Relaxed structures from a DFT study of an O vacancy near the interface of amorphous SiO2 on amorphous InGaZnO4 (model 2)

They can include metastable forms and reference structures, such as a clean host or a free molecule. Learned potentials proposed many of the starting structures, and made any amorphous part.

A reaction's end (Ga20H2In20O149Si35Zn20, charge +2), relaxed in r2SCAN:
246
Lattice="11 0 0 0 11 0 0 0 26.7144" pbc="T T T"
In 10.974 9.015 0.038
In 8.4 5.786 0.073
Zn 9.01 1.155 0.218
O 6.984 1.457 0.171
O 3.527 9.036 0.152
O 7.24 3.954 0.544
Zn 10.734 3.505 0.574
O 6.704 6.896 0.734
Zn 5.864 0.151 0.913
O 6.771 9.47 0.892
O 9.714 10.533 0.973
Ga 2.528 10.492 1.073
Zn 2.651 7.553 1.223
O 9.716 7.799 1.28
Zn 2.351 2.524 1.684
O 3.937 6.225 1.68
O 4.202 0.064 1.761
O 9.579 2.42 1.839
O 1.427 9.16 1.806
O 1.028 4.07 1.977
O 1.579 0.828 2.127
O 9.077 5.321 2.092
In 8.47 9.22 2.235
Zn 10.698 6.543 2.312
Zn 10.541 0.684 2.42
In 7.881 3.439 2.564
In 5.702 6.653 2.563
O 1.457 6.813 2.95
O 3.46 3.276 3.009
In 2.799 5.214 3.137
O 6.597 2.009 3.36
O 7.443 7.641 3.434
Ga 4.539 10.255 3.411
O 8.928 10.806 3.529
O 6.739 5.069 3.618
Ga 1.601 8.57 3.618
In 10.997 3.544 3.688
O 3.508 8.754 3.708
O 6.332 10.189 3.747
Ga 8.477 5.992 3.811
Zn 4.81 2.377 3.986
Zn 1.896 0.766 4.142
O 0.198 1.629 4.323
Ga 7.355 0.657 4.39
O 9.14 4.071 4.405
O 4.403 6.234 4.413
O 10.025 6.771 4.428
O 3.804 0.613 4.453
O 0.875 9.988 4.604
O 1.492 4.608 5.035
Zn 10.08 0.098 5.141
Zn 6.867 8.676 5.072
Ga 5.727 5.137 5.285
Ga 3.694 7.693 5.436
O 1.766 7.763 5.545
O 8.608 1.326 5.642
O 4.573 3.628 5.583
Ga 2.751 3.632 6.048
In 0.253 6.27 6.026
O 5.013 8.987 5.95
O 6.641 6.728 6.104
O 8.266 9.56 6.098
O 6.134 0.95 6.193
In 4.28 0.01 6.426
In 9.012 3.227 6.389
O 7.039 4.226 6.372
Ga 1.058 9.461 6.436
O 2.462 1.814 6.459
O 10.977 10.967 6.948
O 9.536 5.298 7.132
O 3.955 6.707 7.061
Zn 7.8 0.386 7.247
Zn 6.089 2.698 7.153
O 2.653 9.867 7.245
Ga 7.715 5.783 7.297
Ga 0.864 1.485 7.414
O 10.835 2.994 7.459
Zn 5.582 7.74 7.457
O 10.834 8.347 7.474
Ga 9.004 8.819 7.561
O 2.763 4.117 7.826
O 7.957 2.278 8.123
O 1.056 6.09 8.114
Ga 2.941 5.899 8.319
O 8.169 7.388 8.376
O 4.387 0.553 8.506
Zn 3.314 2.364 8.486
Zn 10.875 4.566 8.604
O 8.32 10.132 8.758
O 5.226 3.055 8.864
O 7.092 5.233 9.035
O 5.399 8.714 9.035
O 1.655 1.458 9.133
Ga 0.608 7.731 9.139
In 3.53 9.653 9.116
O 2.477 7.796 9.589
Ga 8.471 2.727 9.812
Ga 8.595 6.127 9.834
Ga 5.529 4.607 9.852
O 4.019 5.707 9.871
Zn 9.725 10.689 9.983
O 10.344 6.848 10.146
O 9.88 1.577 10.181
O 9.406 4.366 10.204
In 7.005 9.035 10.247
In 5.211 1.286 10.262
O 0.182 9.37 10.311
Ga 0.612 2.072 10.494
O 1.081 3.846 10.868
O 7.166 2.121 11.027
O 3.426 10.642 10.973
Ga 3.55 7.11 11.149
O 4.24 2.936 11.226
O 7.925 7.241 11.2
O 6.003 10.637 11.327
O 8.631 9.845 11.503
O 6.155 4.867 11.63
Ga 2.777 3.953 11.655
In 1.538 10.176 11.711
O 5.198 7.921 11.805
In 9.891 8.175 11.809
Zn 10.589 4.716 11.921
O 0.861 1.138 12.047
O 2.882 5.734 12.299
O 2.652 8.337 12.32
Zn 5.909 3.201 12.394
In 7.541 0.491 12.454
In 6.558 6.585 12.653
In 4.359 9.735 12.704
O 10.571 6.423 12.868
Zn 1.356 7.131 13.284
O 0.325 9.066 13.319
O 2.625 3.404 13.416
O 6.233 1.898 13.634
O 10.44 3.458 13.645
H 9.276 6.655 13.657
O 2.373 10.66 13.762
O 8.853 0.523 13.935
In 1.052 2.028 13.886
O 8.355 7.046 13.96
H 8.326 4.637 14.063
O 5.572 10.5 14.169
In 3.369 5.077 14.33
O 5.277 6.159 14.322
Si 1.142 9.909 14.485
Si 5.591 0.98 14.828
Si 9.389 3.921 14.812
O 0.106 0.049 15.026
O 2.125 6.552 15.108
O 9.141 9.186 15.225
Si 9.478 10.774 15.175
O 4.126 1.509 15.264
Si 8.28 7.859 15.419
O 8.605 2.772 15.616
Si 5.355 7.168 15.633
O 6.683 8.066 15.559
O 4.095 8.18 15.588
O 1.658 2.523 15.732
O 1.552 8.993 15.736
O 10.079 4.887 15.939
O 6.564 1.121 16.115
Si 2.577 7.804 16.077
Si 3.173 2.426 16.177
O 3.944 3.975 16.153
O 9.038 0.387 16.596
Si 8.015 1.636 16.613
O 8.792 7.002 16.648
O 5.238 6.169 16.891
Si 9.518 5.68 17.251
Si 4.768 4.71 17.424
O 2.605 7.563 17.648
O 3.171 1.982 17.706
O 6.033 3.845 17.841
O 7.968 2.202 18.116
O 8.437 4.812 18.056
O 10.646 6.188 18.27
O 0.75 0.822 18.422
Si 7.464 3.651 18.605
O 3.729 4.848 18.618
Si 2.017 1.804 18.826
Si 2.648 7.95 19.232
O 1.411 3.23 19.285
O 9.881 9.787 19.278
O 3.058 9.487 19.482
Si 10.867 0.067 19.578
Si 10.937 6.585 19.828
O 1.214 7.564 19.838
O 2.895 1.113 19.998
O 3.737 7.051 19.991
Si 3.88 5.458 20.127
O 7.371 3.7 20.202
O 9.946 1.158 20.367
O 9.756 7.461 20.514
Si 2.58 10.628 20.546
O 0.205 5.189 20.618
Si 9.319 9.018 20.643
O 0.984 10.505 20.618
Si 1.327 4.016 20.704
O 5.351 5.232 20.664
O 2.747 4.742 21.016
O 7.723 9.07 20.981
Si 6.506 4.392 21.39
Si 9.403 0.623 21.811
O 1.062 2.882 21.822
O 7.781 0.562 21.912
O 9.845 10.017 21.864
O 3.193 10.509 22.004
O 7.369 5.418 22.25
Si 7.246 10.034 22.23
O 5.797 3.247 22.271
O 5.653 9.897 22.316
O 10.051 1.564 22.948
Si 4.405 10.61 23.04
Si 0.486 2.28 23.197
O 9.63 4.977 23.407
O 8.793 7.393 23.36
O 4.875 1.094 23.452
Si 8.264 5.86 23.517
Si 5.278 2.631 23.646
O 7.838 9.737 23.72
O 1.387 1.21 24.039
O 3.921 3.36 24.211
O 0.494 3.482 24.265
O 0.939 6.012 24.281
Si 8.861 8.656 24.372
O 3.879 9.896 24.381
Si 10.784 4.896 24.503
O 6.442 2.843 24.769
O 3.213 7.327 24.823
O 10.304 9.155 24.822
O 7.552 5.619 24.92
Si 2.044 6.365 25.405
O 5.578 8.303 25.439
Si 3.997 8.64 25.371
Si 1.193 1.25 25.657
Si 3.444 3.519 25.741
O 8.159 8.173 25.79
O 2.722 4.948 25.951
O 10.234 4.919 26.055
O 10.772 1.815 26.205
O 2.37 2.341 26.279
O 1.51 10.783 26.254
Si 6.356 2.917 26.385
Si 6.731 8.237 26.532
O 1.282 7.143 26.605
O 4.747 3.177 26.697

A reaction's end (Ga20H2In20O149Si35Zn20, charge +2), relaxed in r2SCAN:
246
Lattice="11 0 0 0 11 0 0 0 26.7144" pbc="T T T"
In 8.399 5.811 0.042
In 10.994 9.042 0.025
Zn 9.029 1.184 0.205
O 7.003 1.481 0.164
O 3.553 9.027 0.176
O 7.25 3.977 0.523
Zn 10.75 3.54 0.553
O 6.683 6.901 0.713
Zn 5.888 0.165 0.885
O 6.796 9.486 0.865
O 9.735 10.561 0.944
Ga 2.553 10.507 1.068
Zn 2.66 7.552 1.221
O 9.737 7.833 1.264
O 4.232 0.083 1.736
Zn 2.376 2.541 1.672
O 3.949 6.212 1.661
O 9.604 2.444 1.812
O 1.44 9.184 1.793
O 1.058 4.092 1.949
O 9.097 5.35 2.045
O 1.616 0.845 2.118
In 8.492 9.245 2.212
Zn 10.723 6.58 2.288
Zn 10.583 0.706 2.391
In 7.906 3.462 2.532
In 5.704 6.672 2.549
O 1.485 6.84 2.929
O 3.447 3.268 3.049
In 2.811 5.225 3.121
O 6.632 2.026 3.336
O 7.458 7.658 3.398
Ga 4.585 10.259 3.378
O 8.972 10.825 3.494
O 6.76 5.089 3.586
Ga 1.652 8.6 3.595
In 0.029 3.567 3.663
O 3.565 8.749 3.661
O 6.382 10.201 3.705
Ga 8.501 6.021 3.759
Zn 4.848 2.378 3.968
Zn 1.953 0.822 4.153
Ga 7.398 0.668 4.35
O 0.221 1.649 4.282
O 9.16 4.1 4.344
O 3.871 0.607 4.428
O 4.422 6.237 4.403
O 10.048 6.81 4.37
O 0.944 10.018 4.589
O 1.518 4.651 5.001
Zn 6.903 8.689 5.043
Zn 10.123 0.104 5.1
Ga 5.761 5.151 5.254
Ga 3.741 7.703 5.421
O 1.825 7.788 5.513
O 8.646 1.336 5.596
O 4.625 3.638 5.566
O 5.053 9.003 5.916
Ga 2.789 3.649 5.98
In 0.288 6.344 5.975
O 8.307 9.591 6.044
O 6.66 6.76 6.071
O 6.176 0.969 6.181
O 2.484 1.825 6.306
In 9.025 3.246 6.308
O 7.077 4.255 6.337
In 4.334 0.02 6.411
Ga 1.12 9.488 6.418
O 0.016 10.978 6.907
O 9.581 5.341 7.011
Zn 6.127 2.723 7.132
O 3.99 6.745 7.072
Zn 7.853 0.418 7.215
Ga 7.765 5.825 7.228
O 2.713 9.879 7.236
Ga 0.92 1.511 7.297
O 10.875 3.009 7.309
Zn 5.616 7.78 7.448
O 10.897 8.336 7.405
Ga 9.094 8.869 7.486
O 2.799 4.13 7.757
O 7.997 2.317 8.067
O 1.098 6.136 8.135
Ga 2.978 5.898 8.31
O 8.267 7.429 8.295
Zn 10.911 4.583 8.4
O 4.434 0.579 8.502
Zn 3.411 2.422 8.474
O 8.438 10.174 8.707
O 5.302 3.067 8.876
O 1.739 1.541 8.982
O 7.132 5.31 8.968
O 5.479 8.797 9.006
In 3.561 9.681 9.124
Ga 0.665 7.809 9.159
O 2.575 7.785 9.632
Ga 8.566 2.748 9.739
Ga 8.66 6.204 9.746
Ga 5.61 4.653 9.793
O 4.027 5.638 9.878
Zn 9.927 10.663 9.908
O 9.515 4.433 9.985
O 0.495 9.526 10.015
O 9.968 1.6 10.055
In 7.16 9.077 10.149
O 10.4 6.933 10.215
In 5.282 1.243 10.276
Ga 0.694 2.13 10.334
O 1.25 3.862 10.821
O 7.311 2.108 11.011
O 3.53 10.655 11.01
O 7.903 7.257 11.085
O 4.282 2.836 11.249
Ga 3.591 7.132 11.15
Zn 10.938 5.215 11.349
O 6.169 10.609 11.341
O 8.842 9.844 11.438
Ga 2.934 4.003 11.629
O 6.195 4.845 11.586
In 1.584 10.108 11.707
O 0.94 1.086 11.789
O 5.225 7.89 11.763
In 9.666 8.033 12.223
Zn 5.995 3.168 12.333
O 3.01 5.757 12.311
In 7.758 0.491 12.413
O 2.753 8.422 12.413
In 6.573 6.569 12.614
In 4.558 9.724 12.641
O 10.853 6.4 12.8
Zn 1.454 7.236 13.344
O 0.316 9.117 13.332
O 2.786 3.441 13.441
O 6.185 1.763 13.492
In 1.377 1.93 13.583
O 8.185 7.319 13.718
H 8.35 4.252 13.813
O 2.07 10.951 13.871
O 10.705 3.067 14.032
H 7.693 4.186 14.165
O 8.466 10.842 14.157
In 3.451 5.151 14.344
O 5.366 6.119 14.394
O 5.334 10.499 14.351
Si 0.981 9.982 14.58
Si 5.548 1.028 14.813
O 2.215 6.609 15.124
O 4.068 1.639 15.279
Si 8.367 7.492 15.329
O 10.837 10.856 15.303
Si 9.28 10.348 15.425
Si 10.697 3.034 15.63
O 9.353 8.732 15.567
O 4.246 8.155 15.679
O 1.718 9.069 15.674
O 1.415 2.464 15.774
Si 5.444 7.072 15.756
O 6.869 7.771 15.904
O 6.639 1.384 15.974
O 8.986 6.193 16.021
O 9.345 2.244 16.085
Si 2.688 7.863 16.08
Si 3.023 2.441 16.209
O 3.705 3.991 16.251
O 10.733 4.363 16.543
Si 8.081 1.409 16.744
O 8.634 10.897 16.802
O 5.121 6.066 16.969
Si 9.63 5.346 17.239
Si 4.657 4.624 17.502
O 2.599 7.608 17.649
O 3.002 1.893 17.691
O 5.935 3.729 17.819
O 8.433 4.544 17.948
O 7.819 2.01 18.214
O 10.342 6.305 18.309
O 0.629 0.825 18.491
Si 7.37 3.514 18.581
O 3.683 4.75 18.745
Si 1.917 1.779 18.886
Si 2.572 7.948 19.236
O 1.357 3.232 19.301
O 9.806 9.78 19.368
O 2.98 9.479 19.533
Si 10.778 0.06 19.668
Si 10.813 6.612 19.835
O 1.111 7.561 19.772
O 2.826 1.102 20.032
O 3.629 7.031 20.018
O 7.265 3.721 20.162
Si 3.799 5.45 20.215
O 9.866 1.161 20.45
O 0.115 5.189 20.565
O 9.706 7.477 20.637
Si 2.514 10.617 20.598
Si 1.237 4.028 20.718
Si 9.25 9.023 20.737
O 0.917 10.512 20.688
O 5.265 5.274 20.788
O 2.642 4.752 21.091
O 7.655 9.081 21.057
Si 6.466 4.404 21.395
O 0.945 2.878 21.811
Si 9.331 0.636 21.901
O 9.779 10.032 21.949
O 7.711 0.575 22.002
O 3.138 10.513 22.048
O 7.393 5.404 22.217
O 5.8 3.231 22.27
Si 7.182 10.042 22.306
O 5.593 9.896 22.378
O 9.991 1.579 23.03
Si 4.349 10.63 23.084
Si 0.439 2.292 23.221
O 8.767 7.41 23.35
O 9.655 5.013 23.381
O 4.825 1.115 23.471
Si 8.268 5.864 23.492
Si 5.269 2.643 23.65
O 7.788 9.736 23.787
O 1.374 1.227 24.028
O 3.929 3.405 24.207
O 0.503 3.51 24.266
O 0.96 6.037 24.264
Si 8.85 8.655 24.382
O 3.833 9.93 24.433
Si 10.798 4.93 24.489
O 6.441 2.842 24.762
O 3.235 7.337 24.825
O 10.294 9.16 24.815
O 7.554 5.598 24.887
Si 2.055 6.384 25.399
O 5.591 8.339 25.416
Si 4.004 8.652 25.386
Si 1.211 1.264 25.652
Si 3.453 3.544 25.738
O 8.17 8.129 25.795
O 2.72 4.965 25.955
O 10.243 4.955 26.035
O 10.796 1.838 26.197
O 1.533 10.796 26.244
O 2.391 2.352 26.264
Si 6.365 2.935 26.377
Si 6.733 8.245 26.52
O 1.291 7.167 26.592
O 4.757 3.201 26.695

A reaction's end (Ga20H2In20O149Si35Zn20, charge +2), relaxed in r2SCAN:
246
Lattice="11 0 0 0 11 0 0 0 26.7144" pbc="T T T"
In 10.98 9.016 0.023
In 8.43 5.816 0.095
Zn 9.019 1.152 0.205
O 6.992 1.475 0.166
O 3.533 9.018 0.156
O 7.242 3.974 0.548
Zn 10.742 3.504 0.563
O 6.72 6.914 0.741
Zn 5.87 0.172 0.903
O 6.757 9.481 0.891
O 9.717 10.525 0.959
Ga 2.538 10.483 1.061
Zn 2.653 7.533 1.212
O 9.711 7.778 1.247
Zn 2.366 2.517 1.67
O 3.944 6.204 1.668
O 4.21 0.061 1.75
O 9.585 2.41 1.82
O 1.425 9.157 1.792
O 1.043 4.061 1.965
O 1.592 0.821 2.11
O 9.098 5.312 2.089
In 8.469 9.208 2.214
Zn 10.706 6.554 2.313
Zn 10.555 0.677 2.4
In 7.888 3.428 2.549
In 5.704 6.645 2.556
O 1.473 6.81 2.934
O 3.461 3.256 3.017
In 2.805 5.2 3.128
O 6.607 1.992 3.349
O 7.45 7.63 3.428
Ga 4.554 10.242 3.395
O 8.947 10.781 3.515
O 6.745 5.059 3.609
Ga 1.626 8.569 3.599
In 0.011 3.541 3.678
O 3.531 8.734 3.682
O 6.345 10.173 3.737
Ga 8.484 5.982 3.798
Zn 4.822 2.359 3.984
Zn 1.917 0.764 4.126
O 0.209 1.619 4.293
O 3.822 0.593 4.444
Ga 7.372 0.634 4.366
O 9.141 4.053 4.373
O 4.408 6.217 4.407
O 10.035 6.773 4.397
O 0.907 9.981 4.594
O 1.499 4.607 5.024
Zn 10.107 0.089 5.116
Zn 6.871 8.66 5.066
Ga 5.732 5.12 5.275
Ga 3.709 7.675 5.43
O 1.789 7.755 5.526
O 8.616 1.292 5.618
O 4.582 3.615 5.58
O 5.019 8.972 5.937
Ga 2.755 3.618 6.033
In 0.262 6.301 6.008
O 6.639 6.711 6.1
O 8.252 9.554 6.106
O 6.141 0.937 6.2
In 9.005 3.196 6.339
O 2.485 1.793 6.436
O 7.048 4.204 6.357
Ga 1.083 9.445 6.428
In 4.29 10.998 6.425
O 10.989 10.937 6.924
O 9.555 5.28 7.038
O 3.957 6.695 7.066
Zn 7.813 0.359 7.237
Zn 6.099 2.682 7.154
O 2.672 9.847 7.249
Ga 7.736 5.763 7.263
Ga 0.893 1.445 7.393
O 10.845 2.939 7.356
O 10.858 8.306 7.437
Zn 5.581 7.731 7.455
Ga 9.048 8.82 7.539
O 2.745 4.11 7.808
O 7.985 2.25 8.103
O 1.058 6.104 8.148
Ga 2.949 5.886 8.334
O 8.24 7.359 8.331
Zn 10.922 4.519 8.424
O 4.391 0.544 8.512
Zn 3.334 2.37 8.488
O 8.379 10.111 8.771
O 5.248 3.043 8.874
O 7.112 5.231 9.009
O 5.438 8.739 9.015
O 1.674 1.474 9.105
In 3.535 9.643 9.129
Ga 0.63 7.778 9.177
O 2.539 7.741 9.611
Ga 8.552 2.704 9.771
Ga 8.632 6.138 9.776
Ga 5.585 4.593 9.858
O 4.037 5.635 9.882
O 9.504 4.383 10.005
Zn 9.828 10.611 9.99
O 0.405 9.485 10.074
In 5.271 1.257 10.244
O 9.927 1.544 10.206
O 10.38 6.893 10.249
In 7.077 9.001 10.215
Ga 0.662 2.07 10.497
O 1.231 3.838 10.794
O 7.25 2.107 11.015
O 3.457 10.624 10.997
Ga 3.596 7.09 11.143
O 7.896 7.186 11.128
O 4.308 2.848 11.271
Zn 10.932 5.188 11.328
O 6.087 10.606 11.312
O 8.741 9.772 11.534
Ga 2.893 3.95 11.647
O 6.182 4.827 11.66
In 1.535 10.113 11.706
O 5.226 7.894 11.757
O 0.925 1.12 12.033
In 9.671 7.965 12.238
O 3.01 5.718 12.323
In 7.654 0.456 12.396
Zn 5.978 3.138 12.405
O 2.709 8.348 12.361
In 4.441 9.699 12.649
In 6.56 6.574 12.666
O 10.842 6.31 12.834
Zn 1.494 7.101 13.306
O 0.305 9.07 13.318
O 2.698 3.406 13.41
O 6.279 1.777 13.612
O 8.18 7.401 13.774
O 2.296 10.708 13.826
O 8.946 0.613 13.938
In 1.417 1.807 13.908
H 9.775 1.974 13.905
O 10.344 2.792 14.083
H 8.768 4.761 14.05
O 5.531 10.415 14.212
In 3.453 5.051 14.366
O 5.324 6.18 14.394
Si 1.096 9.865 14.524
Si 5.596 0.907 14.826
Si 9.407 3.829 14.996
O 0.104 10.988 15.144
O 4.148 1.512 15.247
O 2.199 6.498 15.157
Si 9.478 10.832 15.244
Si 8.253 7.886 15.331
O 9.047 9.286 15.321
O 8.22 2.949 15.649
O 4.115 8.19 15.645
Si 5.375 7.178 15.72
O 1.55 8.917 15.725
O 1.741 2.524 15.753
O 6.713 8.039 15.807
O 10.225 4.616 16.149
Si 2.607 7.771 16.113
O 6.519 1.029 16.158
Si 3.242 2.416 16.232
O 3.998 3.954 16.204
O 8.969 6.859 16.321
O 9.059 0.592 16.59
Si 7.897 1.709 16.661
O 5.187 6.177 16.966
Si 9.563 5.66 17.23
Si 4.743 4.723 17.497
O 2.599 7.569 17.69
O 3.227 1.946 17.751
O 6.003 3.879 17.955
O 8.392 4.91 18.044
O 7.924 2.261 18.167
O 10.614 6.269 18.27
O 0.778 0.814 18.441
Si 7.465 3.733 18.651
O 3.671 4.85 18.662
Si 2.043 1.796 18.852
O 1.432 3.228 19.285
Si 2.642 7.957 19.271
O 9.887 9.794 19.283
O 3.055 9.492 19.523
Si 10.875 0.072 19.592
Si 10.921 6.606 19.837
O 1.204 7.574 19.874
O 2.898 1.117 20.046
O 3.723 7.056 20.04
O 7.436 3.798 20.248
Si 3.848 5.462 20.169
O 9.944 1.167 20.364
O 9.744 7.473 20.538
O 0.179 5.184 20.583
Si 9.309 9.031 20.648
O 0.977 10.513 20.649
Si 2.574 10.631 20.587
Si 1.307 4.017 20.7
O 5.326 5.218 20.681
O 7.711 9.085 20.973
O 2.712 4.753 21.059
Si 6.508 4.431 21.421
Si 9.386 0.639 21.805
O 1.024 2.879 21.808
O 7.764 0.58 21.891
O 9.828 10.033 21.867
O 3.174 10.512 22.049
Si 7.232 10.053 22.219
O 5.828 3.246 22.271
O 7.314 5.482 22.302
O 5.641 9.908 22.307
O 10.027 1.571 22.952
Si 4.408 10.622 23.058
Si 0.466 2.283 23.192
O 9.607 5 23.408
O 8.796 7.426 23.37
O 4.892 1.103 23.461
Si 8.254 5.901 23.543
Si 5.296 2.642 23.646
O 7.826 9.768 23.711
O 1.38 1.218 24.025
O 3.935 3.373 24.2
O 0.477 3.49 24.251
O 0.931 6.018 24.263
Si 8.856 8.698 24.371
O 3.904 9.916 24.411
Si 10.773 4.906 24.494
O 6.457 2.867 24.769
O 3.204 7.34 24.8
O 10.302 9.198 24.812
O 7.564 5.664 24.954
Si 2.04 6.372 25.383
O 5.576 8.279 25.435
Si 4 8.636 25.372
Si 1.203 1.25 25.645
Si 3.45 3.53 25.728
O 8.159 8.225 25.79
O 2.723 4.957 25.93
O 10.242 4.923 26.051
O 10.784 1.812 26.197
O 1.528 10.784 26.237
O 2.378 2.346 26.261
Si 6.364 2.938 26.385
Si 6.729 8.248 26.529
O 1.283 7.147 26.587
O 4.751 3.191 26.69

A reaction's end (Ga20H2In20O149Si35Zn20, charge +2), relaxed in r2SCAN:
246
Lattice="11 0 0 0 11 0 0 0 26.7144" pbc="T T T"
In 8.402 5.81 0.042
In 10.996 9.041 0.024
Zn 9.031 1.183 0.204
O 7.005 1.481 0.164
O 3.555 9.026 0.175
O 7.252 3.977 0.524
Zn 10.753 3.539 0.553
O 6.686 6.9 0.712
Zn 5.891 0.164 0.884
O 6.799 9.486 0.864
O 9.737 10.56 0.944
Ga 2.555 10.506 1.067
Zn 2.662 7.55 1.22
O 9.739 7.832 1.264
O 4.234 0.082 1.736
Zn 2.378 2.539 1.672
O 3.951 6.211 1.66
O 9.607 2.443 1.811
O 1.442 9.183 1.792
O 1.061 4.091 1.948
O 9.1 5.349 2.045
O 1.619 0.843 2.118
In 8.494 9.245 2.211
Zn 10.725 6.579 2.288
Zn 10.585 0.705 2.39
In 7.908 3.461 2.532
In 5.707 6.671 2.549
O 1.488 6.839 2.929
O 3.45 3.267 3.048
In 2.814 5.224 3.121
O 6.635 2.025 3.335
O 7.46 7.657 3.397
Ga 4.588 10.258 3.378
O 8.975 10.824 3.494
O 6.763 5.088 3.586
Ga 1.654 8.599 3.595
In 0.032 3.566 3.663
O 3.567 8.748 3.66
O 6.385 10.2 3.705
Ga 8.503 6.02 3.759
Zn 4.85 2.378 3.968
Zn 1.956 0.821 4.152
Ga 7.401 0.667 4.349
O 0.223 1.648 4.281
O 9.163 4.099 4.343
O 3.873 0.606 4.428
O 4.425 6.236 4.402
O 10.051 6.809 4.37
O 0.947 10.018 4.588
O 1.52 4.65 5
Zn 6.906 8.688 5.043
Zn 10.126 0.104 5.1
Ga 5.764 5.15 5.253
Ga 3.744 7.703 5.421
O 1.827 7.788 5.512
O 8.648 1.336 5.596
O 4.628 3.638 5.566
O 5.056 9.003 5.916
Ga 2.792 3.648 5.979
In 0.29 6.344 5.975
O 8.31 9.591 6.043
O 6.662 6.759 6.071
O 6.179 0.968 6.181
O 2.487 1.824 6.305
In 9.028 3.245 6.308
O 7.079 4.254 6.337
In 4.337 0.019 6.411
Ga 1.122 9.487 6.418
O 0.019 10.978 6.907
O 9.583 5.341 7.011
Zn 6.13 2.722 7.132
O 3.993 6.744 7.072
Zn 7.856 0.418 7.215
Ga 7.768 5.824 7.227
O 2.716 9.878 7.236
Ga 0.923 1.511 7.297
O 10.878 3.009 7.308
Zn 5.618 7.779 7.448
O 10.899 8.336 7.404
Ga 9.097 8.868 7.485
O 2.802 4.13 7.756
O 8 2.317 8.066
O 1.1 6.136 8.134
Ga 2.98 5.898 8.31
O 8.269 7.428 8.295
Zn 10.913 4.582 8.4
O 4.436 0.578 8.502
Zn 3.413 2.422 8.474
O 8.44 10.174 8.707
O 5.305 3.066 8.875
O 1.741 1.541 8.982
O 7.134 5.309 8.967
O 5.482 8.797 9.005
In 3.563 9.679 9.123
Ga 0.667 7.808 9.158
O 2.578 7.784 9.63
Ga 8.568 2.747 9.739
Ga 8.662 6.203 9.746
Ga 5.612 4.652 9.793
O 4.029 5.637 9.878
Zn 9.93 10.662 9.908
O 9.517 4.433 9.984
O 0.499 9.526 10.013
O 9.97 1.6 10.054
In 7.162 9.076 10.149
O 10.402 6.933 10.215
In 5.283 1.241 10.277
Ga 0.697 2.13 10.333
O 1.252 3.862 10.819
O 7.313 2.107 11.01
O 3.533 10.654 11.009
O 7.905 7.256 11.085
O 4.283 2.835 11.248
Ga 3.593 7.131 11.15
Zn 10.94 5.215 11.349
O 6.171 10.608 11.342
O 8.845 9.843 11.437
Ga 2.936 4.003 11.628
O 6.195 4.845 11.586
In 1.586 10.107 11.707
O 0.944 1.087 11.788
O 5.226 7.889 11.763
In 9.667 8.032 12.224
Zn 5.996 3.168 12.332
O 3.011 5.757 12.31
In 7.761 0.491 12.413
O 2.754 8.422 12.412
In 6.574 6.569 12.614
In 4.56 9.723 12.642
O 10.854 6.399 12.8
Zn 1.455 7.235 13.344
O 0.317 9.117 13.331
O 2.789 3.441 13.44
O 6.187 1.763 13.491
In 1.38 1.929 13.582
O 8.186 7.319 13.719
H 8.363 4.253 13.794
O 2.071 10.949 13.87
O 10.707 3.066 14.03
H 7.707 4.18 14.145
O 8.466 10.838 14.156
In 3.452 5.151 14.344
O 5.367 6.12 14.394
O 5.336 10.499 14.35
Si 0.982 9.982 14.579
Si 5.549 1.028 14.812
O 2.216 6.608 15.124
O 4.07 1.639 15.277
Si 8.367 7.492 15.33
O 10.837 10.856 15.301
Si 9.281 10.346 15.425
Si 10.699 3.034 15.628
O 9.354 8.73 15.569
O 4.245 8.157 15.678
O 1.717 9.068 15.673
O 1.417 2.465 15.773
Si 5.444 7.074 15.756
O 6.868 7.773 15.904
O 6.641 1.384 15.973
O 8.981 6.191 16.024
O 9.346 2.244 16.084
Si 2.687 7.863 16.079
Si 3.025 2.442 16.208
O 3.708 3.991 16.251
O 10.735 4.365 16.539
Si 8.082 1.409 16.743
O 8.636 10.897 16.801
O 5.118 6.069 16.969
Si 9.634 5.347 17.239
Si 4.661 4.625 17.5
O 2.598 7.609 17.649
O 3.005 1.892 17.689
O 5.944 3.735 17.812
O 8.444 4.542 17.956
O 7.821 2.01 18.213
O 10.35 6.308 18.305
O 0.631 0.825 18.49
Si 7.374 3.514 18.581
O 3.69 4.744 18.746
Si 1.919 1.779 18.885
Si 2.574 7.947 19.236
O 1.359 3.232 19.299
O 9.809 9.78 19.367
O 2.983 9.477 19.535
Si 10.78 0.06 19.667
Si 10.816 6.612 19.833
O 1.115 7.56 19.776
O 2.828 1.102 20.03
O 3.633 7.029 20.013
O 7.263 3.718 20.161
Si 3.802 5.448 20.215
O 9.868 1.16 20.449
O 0.115 5.188 20.562
O 9.707 7.476 20.634
Si 2.516 10.618 20.597
Si 1.237 4.027 20.716
Si 9.252 9.023 20.735
O 0.92 10.512 20.687
O 5.265 5.273 20.793
O 2.642 4.753 21.089
O 7.657 9.08 21.056
Si 6.466 4.401 21.396
O 0.947 2.877 21.809
Si 9.333 0.635 21.9
O 9.781 10.031 21.948
O 7.713 0.574 22.001
O 3.141 10.519 22.048
O 7.396 5.399 22.218
O 5.801 3.227 22.27
Si 7.184 10.04 22.305
O 5.595 9.895 22.377
O 9.993 1.577 23.029
Si 4.351 10.628 23.084
Si 0.441 2.291 23.219
O 8.769 7.408 23.349
O 9.658 5.011 23.381
O 4.83 1.111 23.478
Si 8.271 5.862 23.492
Si 5.272 2.641 23.651
O 7.79 9.733 23.786
O 1.376 1.225 24.027
O 3.931 3.402 24.207
O 0.506 3.508 24.266
O 0.963 6.035 24.264
Si 8.852 8.653 24.38
O 3.833 9.925 24.43
Si 10.801 4.928 24.489
O 6.445 2.843 24.763
O 3.239 7.333 24.826
O 10.296 9.158 24.813
O 7.557 5.596 24.887
Si 2.058 6.381 25.4
O 5.594 8.339 25.415
Si 4.006 8.649 25.386
Si 1.213 1.262 25.651
Si 3.455 3.542 25.738
O 8.173 8.128 25.794
O 2.721 4.962 25.955
O 10.245 4.954 26.035
O 10.798 1.837 26.197
O 1.535 10.795 26.243
O 2.393 2.349 26.264
Si 6.368 2.934 26.378
Si 6.736 8.245 26.52
O 1.294 7.165 26.592
O 4.759 3.199 26.695
